Relaxed structures from a DFT study of these cases:
- Rh (Fm-3m)
- pseudomorphic Rh on Ni(100)

They can include metastable forms and reference structures, such as a clean host or a free molecule. Learned potentials proposed many of the starting structures, and made any amorphous part.

Whole layers (Ni9Rh, net moment 7.6 μB), relaxed in r2SCAN+rVV10 with the first 2 atoms held:
10
Lattice="2.4508 0 0 0 2.4508 0 0 0 35.9" pbc="T T F"
Ni 0 0 2
Ni 1.225 1.225 3.733
Ni 0 0 5.478
Ni 1.225 1.225 7.211
Ni 0 0 8.943
Ni 1.225 1.225 10.675
Ni 0 0 12.406
Ni 1.225 1.225 14.141
Ni 0 0 15.884
Rh 1.225 1.225 17.79

Whole layers (Ni9Rh, net moment 5.8 μB), relaxed in PBEsol with the first 2 atoms held:
10
Lattice="2.4489 0 0 0 2.4489 0 0 0 35.872" pbc="T T F"
Ni 0 0 1.998
Ni 1.224 1.224 3.73
Ni 0 0 5.468
Ni 1.224 1.224 7.202
Ni 0 0 8.934
Ni 1.224 1.224 10.665
Ni 0 0 12.397
Ni 1.224 1.224 14.129
Ni 0 0 15.872
Rh 1.224 1.224 17.756

Whole layers (Ni9Rh, net moment 5.9 μB), relaxed in rev-vdW-DF2 with the first 2 atoms held:
10
Lattice="2.473 0 0 0 2.473 0 0 0 36.2253" pbc="T T F"
Ni 0 0 2.018
Ni 1.236 1.236 3.767
Ni 0 0 5.522
Ni 1.236 1.236 7.274
Ni 0 0 9.023
Ni 1.236 1.236 10.771
Ni 0 0 12.52
Ni 1.236 1.236 14.27
Ni 0 0 16.029
Rh 1.236 1.236 17.934

Whole layers (Ni9Rh, net moment 6.6 μB), relaxed in RPBE with the first 2 atoms held:
10
Lattice="2.5128 0 0 0 2.5128 0 0 0 36.8083" pbc="T T F"
Ni 0 0 2.051
Ni 1.256 1.256 3.827
Ni 0 0 5.612
Ni 1.256 1.256 7.391
Ni 0 0 9.168
Ni 1.256 1.256 10.943
Ni 0 0 12.72
Ni 1.256 1.256 14.498
Ni 0 0 16.289
Rh 1.256 1.256 18.21

Whole layers (Ni9Rh2, net moment 7.4 μB), relaxed in r2SCAN+rVV10 with the first 2 atoms held:
11
Lattice="2.4508 0 0 0 2.4508 0 0 0 35.9" pbc="T T F"
Ni 0 0 2
Ni 1.225 1.225 3.733
Ni 0 0 5.477
Ni 1.225 1.225 7.21
Ni 0 0 8.941
Ni 1.225 1.225 10.674
Ni 0 0 12.405
Ni 1.225 1.225 14.136
Ni 0 0 15.88
Rh 1.225 1.225 17.799
Rh 0 0 19.875

Whole layers (Ni9Rh2, net moment 5.9 μB), relaxed in PBEsol with the first 2 atoms held:
11
Lattice="2.4489 0 0 0 2.4489 0 0 0 35.872" pbc="T T F"
Ni 0 0 1.998
Ni 1.224 1.224 3.73
Ni 0 0 5.468
Ni 1.224 1.224 7.202
Ni 0 0 8.934
Ni 1.224 1.224 10.665
Ni 0 0 12.396
Ni 1.225 1.225 14.127
Ni 0 0 15.869
Rh 1.225 1.225 17.783
Rh 0 0 19.828

Whole layers (Ni9Rh2, net moment 6 μB), relaxed in rev-vdW-DF2 with the first 2 atoms held:
11
Lattice="2.473 0 0 0 2.473 0 0 0 36.2253" pbc="T T F"
Ni 0 0 2.018
Ni 1.236 1.236 3.767
Ni 0 0 5.522
Ni 1.236 1.236 7.274
Ni 0 0 9.023
Ni 1.236 1.236 10.772
Ni 0 0 12.52
Ni 1.236 1.236 14.268
Ni 0 0 16.027
Rh 1.236 1.236 17.957
Rh 0 0 20.021

Whole layers (Ni9Rh2, net moment 6.5 μB), relaxed in RPBE with the first 2 atoms held:
11
Lattice="2.5128 0 0 0 2.5128 0 0 0 36.8083" pbc="T T F"
Ni 0 0 2.051
Ni 1.256 1.256 3.827
Ni 0 0 5.611
Ni 1.256 1.256 7.39
Ni 0 0 9.167
Ni 1.256 1.256 10.942
Ni 0 0 12.718
Ni 1.256 1.256 14.493
Ni 0 0 16.282
Rh 1.256 1.256 18.23
Rh 0 0 20.294

Whole layers (Ni9Rh3, net moment 7.1 μB), relaxed in r2SCAN+rVV10 with the first 2 atoms held:
12
Lattice="2.4508 0 0 0 2.4508 0 0 0 35.9" pbc="T T F"
Ni 0 0 2
Ni 1.225 1.225 3.733
Ni 2.449 2.449 5.477
Ni 1.223 1.223 7.21
Ni 2.447 2.447 8.94
Ni 1.22 1.22 10.672
Ni 2.444 2.444 12.405
Ni 1.218 1.218 14.134
Ni 2.443 2.443 15.875
Rh 1.216 1.216 17.797
Rh 2.442 2.442 19.878
Rh 1.216 1.216 21.939

Whole layers (Ni9Rh3, net moment 5.7 μB), relaxed in PBEsol with the first 2 atoms held:
12
Lattice="2.4489 0 0 0 2.4489 0 0 0 35.872" pbc="T T F"
Ni 0 0 1.998
Ni 1.224 1.224 3.73
Ni 2.448 2.448 5.467
Ni 1.222 1.222 7.201
Ni 2.446 2.446 8.933
Ni 1.22 1.22 10.664
Ni 2.444 2.444 12.395
Ni 1.218 1.218 14.123
Ni 2.442 2.442 15.867
Rh 1.217 1.217 17.778
Rh 2.441 2.441 19.836
Rh 1.216 1.216 21.881

Whole layers (Ni9Rh3, net moment 5.7 μB), relaxed in rev-vdW-DF2 with the first 2 atoms held:
12
Lattice="2.473 0 0 0 2.473 0 0 0 36.2253" pbc="T T F"
Ni 0 0 2.018
Ni 1.236 1.236 3.767
Ni 2.472 2.472 5.523
Ni 1.235 1.235 7.275
Ni 2.471 2.471 9.025
Ni 1.234 1.234 10.775
Ni 2.47 2.47 12.524
Ni 1.233 1.233 14.271
Ni 2.469 2.469 16.031
Rh 1.231 1.231 17.959
Rh 2.467 2.467 20.031
Rh 1.231 1.231 22.093

Whole layers (Ni9Rh3, net moment 6.1 μB), relaxed in RPBE with the first 2 atoms held:
12
Lattice="2.5128 0 0 0 2.5128 0 0 0 36.8083" pbc="T T F"
Ni 0 0 2.051
Ni 1.256 1.256 3.827
Ni 2.512 2.512 5.611
Ni 1.255 1.255 7.39
Ni 2.51 2.51 9.166
Ni 1.253 1.253 10.942
Ni 2.508 2.508 12.719
Ni 1.251 1.251 14.492
Ni 2.506 2.506 16.281
Rh 1.248 1.248 18.229
Rh 2.504 2.504 20.306
Rh 1.248 1.248 22.367

Whole layers (Ni9Rh, net moment 7.5 μB), relaxed in r2SCAN+rVV10 with the first 2 atoms held:
10
Lattice="2.4508 0 0 0 2.4508 0 0 0 35.9" pbc="T T F"
Ni 0 0 2
Ni 1.225 1.225 3.733
Ni 0 0 5.478
Ni 1.225 1.225 7.211
Ni 0 0 8.943
Ni 1.225 1.225 10.674
Ni 0 0 12.405
Ni 1.225 1.225 14.147
Rh 0 0 16.079
Ni 1.225 1.225 17.935

Whole layers (Ni9Rh, net moment 6 μB), relaxed in PBEsol with the first 2 atoms held:
10
Lattice="2.4489 0 0 0 2.4489 0 0 0 35.872" pbc="T T F"
Ni 0 0 1.998
Ni 1.224 1.224 3.73
Ni 0 0 5.467
Ni 1.224 1.224 7.201
Ni 0 0 8.934
Ni 1.224 1.224 10.663
Ni 0 0 12.395
Ni 1.224 1.224 14.139
Rh 0 0 16.058
Ni 1.224 1.224 17.893

Whole layers (Ni9Rh, net moment 6.1 μB), relaxed in rev-vdW-DF2 with the first 2 atoms held:
10
Lattice="2.473 0 0 0 2.473 0 0 0 36.2253" pbc="T T F"
Ni 0 0 2.018
Ni 1.236 1.236 3.767
Ni 0 0 5.522
Ni 1.236 1.236 7.273
Ni 0 0 9.023
Ni 1.236 1.236 10.769
Ni 0 0 12.518
Ni 1.236 1.236 14.278
Rh 0 0 16.214
Ni 1.236 1.236 18.072

Whole layers (Ni9Rh, net moment 6.7 μB), relaxed in RPBE with the first 2 atoms held:
10
Lattice="2.5128 0 0 0 2.5128 0 0 0 36.8083" pbc="T T F"
Ni 0 0 2.051
Ni 1.256 1.256 3.827
Ni 0 0 5.612
Ni 1.256 1.256 7.391
Ni 0 0 9.168
Ni 1.256 1.256 10.943
Ni 0 0 12.718
Ni 1.256 1.256 14.508
Rh 0 0 16.464
Ni 1.256 1.256 18.337
